Relaxed point defects in FeNiSi2 (P21)

Each is one defect in a periodic cell, named by the atoms that it adds and removes. Nearby atoms may have rearranged, and its site needn't be the most stable one. Unless it was free, the lattice is the bulk crystal's, which may come from another functional.

One Si vacancy (Fe24Ni24Si47, net moment 1.6 μB), relaxed in r2SCAN:
95
Lattice="8.8083 -4.433 0.0008 -0.0684 -4.433 8.8177 -8.7398 -4.433 -8.8185" pbc="T T T"
Si -1.444 -8.236 -8.434
Fe -4.979 -6.056 -8.326
Si -3.667 -7.407 -7.058
Ni -7.165 -5.143 -7.056
Si -0.613 -9.625 -6.174
Ni -1.511 -7.34 -6.173
Si -5.044 -5.146 -6.2
Fe -3.724 -8.27 -4.918
Fe 0.688 -8.271 -4.92
Fe -3.71 -3.838 -4.905
Si -7.261 -6.006 -4.791
Si -2.855 -6.015 -4.8
Si 1.551 -6.017 -4.787
Si -5.887 -8.222 -4.02
Si -1.477 -8.229 -4.028
Si 2.927 -8.229 -4.025
Si -1.473 -3.802 -4.031
Fe -0.624 -10.484 -3.903
Fe -0.613 -6.058 -3.898
Fe 3.786 -6.054 -3.889
Fe -5.015 -6.045 -3.917
Ni 1.595 -9.558 -2.656
Si -8.112 -7.404 -2.662
Ni -2.81 -5.128 -2.653
Ni -2.823 -9.543 -2.64
Si -3.736 -7.412 -2.646
Si 0.696 -7.417 -2.65
Ni 1.595 -5.12 -2.646
Si -3.711 -2.979 -2.648
Si -0.655 -9.63 -1.752
Ni -5.965 -7.342 -1.769
Ni -1.561 -7.349 -1.757
Ni 2.848 -7.343 -1.757
Si -5.059 -5.211 -1.757
Si -0.652 -5.197 -1.757
Si 3.751 -5.198 -1.752
Ni -1.552 -2.912 -1.763
Si -5.139 -9.57 -1.719
Fe -8.158 -8.268 -0.524
Fe -3.783 -8.261 -0.462
Fe 0.665 -8.282 -0.5
Fe -3.743 -3.834 -0.509
Fe 0.659 -3.832 -0.508
Fe 5.061 -3.842 -0.5
Si -2.882 -10.465 -0.387
Si 1.533 -10.483 -0.38
Si -2.866 -5.996 -0.383
Si 1.517 -6.015 -0.382
Si 5.922 -6.016 -0.38
Si 1.526 -1.563 -0.368
Si -1.502 -8.23 0.389
Si 2.901 -8.231 0.378
Si -1.51 -3.792 0.385
Si 2.896 -3.805 0.382
Fe -0.647 -10.496 0.504
Fe -5.046 -6.07 0.472
Fe -0.646 -6.055 0.507
Fe 3.751 -6.056 0.51
Fe -0.653 -1.616 0.507
Si 0.708 -11.875 1.725
Ni 1.576 -9.57 1.75
Ni -2.84 -9.556 1.752
Si -3.795 -7.435 1.764
Si 0.659 -7.419 1.759
Si 5.062 -7.416 1.758
Ni -2.848 -5.124 1.761
Ni 1.559 -5.121 1.759
Ni 5.959 -5.129 1.765
Si 0.659 -2.973 1.751
Si -0.678 -9.64 2.649
Ni -1.603 -7.347 2.644
Si -0.695 -5.198 2.648
Ni 2.793 -11.777 2.667
Si 3.716 -9.649 2.655
Ni 2.819 -7.348 2.65
Ni 7.216 -7.337 2.654
Si 3.709 -5.196 2.654
Ni 2.812 -2.884 2.651
Fe 0.622 -8.273 3.896
Fe 5.02 -8.272 3.905
Fe 0.617 -3.839 3.891
Si -2.928 -6.017 4.027
Si 1.479 -6.017 4.022
Si 5.877 -6.014 4.036
Si 2.858 -8.23 4.792
Si 7.262 -8.229 4.791
Fe -0.688 -6.053 4.914
Fe 3.708 -6.042 4.931
Ni 5.927 -9.55 6.164
Si 0.626 -7.408 6.163
Si 5.012 -7.401 6.176
Ni 1.497 -5.115 6.156
Ni 2.776 -7.344 7.059
Ni 7.176 -7.334 7.053
Si -0.735 -5.198 7.065
